Relaxed structures: Im-3m Li(100) on P4/mmm CoPt(001)

5 cells of Li(100) on 8 of CoPt(001), with [012] along [110]; the film is strained by −2.7% and −2.7% in the plane and +5.5% along its normal. The learned potential PET-MAD placed the film on the substrate, for up to three pairs of terminations. DFT then relaxed up to 6 Å on each side of the interface, with the rest of the substrate held and the rest of the film rigid, and the same atoms of each slab alone.

The interface (Co32Li35Pt32), relaxed in r2SCAN+rVV10:
99
Lattice="5.3438 5.3438 0 -5.3438 5.3438 0 0 0 38.4" pbc="T T F"
Co 0 0 6.649
Co -2.672 2.672 6.649
Co 0 2.672 6.649
Co 2.672 2.672 6.649
Co -2.672 5.344 6.649
Co 0 5.344 6.649
Co 2.672 5.344 6.649
Co 0 8.016 6.649
Pt -1.336 1.336 8.504
Pt 1.336 1.336 8.504
Pt -4.008 4.008 8.504
Pt -1.336 4.008 8.504
Pt 1.336 4.008 8.504
Pt 4.008 4.008 8.504
Pt -1.336 6.68 8.504
Pt 1.336 6.68 8.504
Co 0 0 10.36
Co -2.672 2.672 10.36
Co 0 2.672 10.36
Co 2.672 2.672 10.36
Co -2.672 5.344 10.36
Co 0 5.344 10.36
Co 2.672 5.344 10.36
Co 0 8.016 10.36
Pt -1.336 1.336 12.216
Pt 1.336 1.336 12.216
Pt -4.008 4.008 12.216
Pt -1.336 4.008 12.216
Pt 1.336 4.008 12.216
Pt 4.008 4.008 12.216
Pt -1.336 6.68 12.216
Pt 1.336 6.68 12.216
Co 0 0 14.071
Co -2.672 2.672 14.071
Co 0 2.672 14.071
Co 2.672 2.672 14.071
Co -2.672 5.344 14.071
Co 0 5.344 14.071
Co 2.672 5.344 14.071
Co 0 8.016 14.071
Pt -1.335 1.336 15.917
Pt 1.337 1.336 15.913
Pt -4.007 4.008 15.913
Pt -1.335 4.009 15.918
Pt 1.337 4.008 15.913
Pt 4.008 4.008 15.914
Pt -1.335 6.68 15.916
Pt 1.337 6.68 15.913
Co 0.012 2.672 17.774
Co 2.673 2.675 17.778
Co -5.338 5.342 17.776
Co -2.674 5.347 17.775
Co 2.664 5.338 17.778
Co 0.01 5.35 17.78
Co 0.002 8.014 17.776
Co 2.663 8.018 17.776
Pt -1.331 1.336 19.537
Pt -1.337 4.01 19.54
Pt -4.008 4.014 19.567
Pt 1.338 4.001 19.572
Pt -4.003 6.676 19.567
Pt -1.338 6.683 19.564
Pt 1.338 6.688 19.57
Pt -1.329 9.35 19.562
Li -0.023 2.636 21.328
Li -2.643 2.707 21.329
Li -0.016 5.349 21.292
Li 2.691 5.341 21.284
Li -0.001 0.029 21.409
Li -2.666 5.319 21.41
Li -2.653 8.009 21.395
Li -0.009 8.026 21.395
Li 1.017 4.056 23.539
Li 1.711 6.65 23.559
Li 3.726 4.533 24.053
Li -1.002 6.205 24.057
Li -3.799 6.792 24.197
Li 1.173 9.271 24.197
Li -1.312 2.706 24.32
Li -0.242 0.564 26.263
Li 0.827 3.771 26.263
Li -2.38 4.839 26.263
Li 1.895 6.977 26.263
Li -1.311 8.046 26.263
Li -1.312 2.704 28.042
Li 2.963 4.841 28.042
Li -0.243 5.91 28.042
Li -3.449 6.979 28.042
Li 0.826 9.116 28.042
Li -0.242 0.57 29.84
Li 0.827 3.776 29.84
Li -2.379 4.845 29.84
Li 1.896 6.982 29.84
Li -1.31 8.051 29.84
Li -1.311 2.707 31.774
Li 2.964 4.845 31.774
Li -0.242 5.913 31.774
Li -3.448 6.982 31.774
Li 0.827 9.12 31.774

The strained slab of Im-3m Li(100) alone (Li35), relaxed in r2SCAN+rVV10:
35
Lattice="5.3438 5.3438 0 -5.3438 5.3438 0 0 0 25.6" pbc="T T F"
Li -1.302 2.703 7.067
Li 2.97 4.84 7.069
Li -0.235 5.912 7.068
Li -3.44 6.979 7.073
Li 0.834 9.118 7.067
Li -0.236 0.565 9.123
Li 0.832 3.772 9.123
Li -2.371 4.838 9.122
Li 1.904 6.979 9.121
Li -1.301 8.048 9.122
Li -1.304 2.701 11.043
Li 2.971 4.839 11.042
Li -0.235 5.908 11.041
Li -3.44 6.976 11.04
Li 0.835 9.114 11.042
Li -0.235 0.563 12.791
Li 0.834 3.769 12.791
Li -2.372 4.838 12.791
Li 1.903 6.975 12.791
Li -1.304 8.044 12.791
Li -1.305 2.702 14.571
Li 2.97 4.84 14.571
Li -0.236 5.908 14.571
Li -3.442 6.977 14.571
Li 0.833 9.115 14.571
Li -0.234 0.568 16.368
Li 0.834 3.775 16.368
Li -2.372 4.843 16.368
Li 1.903 6.981 16.368
Li -1.303 8.05 16.368
Li -1.304 2.705 18.303
Li 2.971 4.843 18.303
Li -0.235 5.912 18.303
Li -3.441 6.98 18.303
Li 0.834 9.118 18.303

The interface (Co32Li35Pt32), relaxed in r2SCAN+rVV10:
99
Lattice="5.3438 5.3438 0 -5.3438 5.3438 0 0 0 38.4" pbc="T T F"
Pt -1.336 1.336 6.743
Pt 1.336 1.336 6.743
Pt -4.008 4.008 6.743
Pt -1.336 4.008 6.743
Pt 1.336 4.008 6.743
Pt 4.008 4.008 6.743
Pt -1.336 6.68 6.743
Pt 1.336 6.68 6.743
Co 0 0 8.598
Co -2.672 2.672 8.598
Co 0 2.672 8.598
Co 2.672 2.672 8.598
Co -2.672 5.344 8.598
Co 0 5.344 8.598
Co 2.672 5.344 8.598
Co 0 8.016 8.598
Pt -1.336 1.336 10.454
Pt 1.336 1.336 10.454
Pt -4.008 4.008 10.454
Pt -1.336 4.008 10.454
Pt 1.336 4.008 10.454
Pt 4.008 4.008 10.454
Pt -1.336 6.68 10.454
Pt 1.336 6.68 10.454
Co 0 0 12.309
Co -2.672 2.672 12.309
Co 0 2.672 12.309
Co 2.672 2.672 12.309
Co -2.672 5.344 12.309
Co 0 5.344 12.309
Co 2.672 5.344 12.309
Co 0 8.016 12.309
Pt -1.336 1.336 14.165
Pt 1.336 1.336 14.165
Pt -4.008 4.008 14.165
Pt -1.336 4.008 14.165
Pt 1.336 4.008 14.165
Pt 4.008 4.008 14.165
Pt -1.336 6.68 14.165
Pt 1.336 6.68 14.165
Co 0.003 0.005 16.009
Co -2.668 2.674 15.984
Co 0.006 2.67 16
Co -0.005 5.343 15.995
Co 2.671 5.34 15.992
Co -2.674 5.357 16.003
Co -2.673 8.009 16.017
Co -0.01 8.013 15.997
Pt -1.334 1.339 17.829
Pt -4.005 4.011 17.831
Pt -1.338 4.011 17.841
Pt 1.334 4.009 17.837
Pt 4.004 4.011 17.849
Pt 1.338 6.679 17.824
Pt 1.338 1.341 17.89
Pt -1.337 6.679 17.875
Co 5.301 5.327 19.64
Co 0.062 8.006 19.627
Co -0.054 2.701 19.656
Co 2.676 2.725 19.665
Co -2.661 5.271 19.663
Co 0.032 5.333 19.659
Co 2.642 5.394 19.658
Co 2.673 7.991 19.66
Li 1.317 1.35 21.343
Li -1.279 6.663 21.376
Li 4.036 4.062 21.455
Li 1.311 9.275 21.485
Li -1.313 3.989 21.595
Li 1.307 4.036 21.591
Li 4.013 6.639 21.631
Li 1.353 6.722 21.644
Li -3.031 5.407 23.529
Li -2.299 7.968 23.553
Li 0.338 2.177 24.078
Li -0.317 5.86 24.092
Li -2.463 2.793 24.232
Li 2.479 5.244 24.224
Li 0.007 9.374 24.312
Li 0.008 4.024 26.254
Li -3.198 5.093 26.254
Li 4.283 6.161 26.254
Li 1.077 7.23 26.254
Li -2.129 8.299 26.254
Li 1.076 1.888 28.034
Li -2.13 2.957 28.034
Li 2.145 5.095 28.034
Li -1.062 6.163 28.034
Li 0.007 9.37 28.034
Li 0.009 4.029 29.831
Li -3.198 5.098 29.831
Li 4.284 6.167 29.831
Li 1.077 7.236 29.831
Li -2.129 8.304 29.831
Li 1.077 1.892 31.766
Li -2.13 2.96 31.766
Li 2.146 5.098 31.766
Li -1.061 6.167 31.766
Li 0.008 9.373 31.766
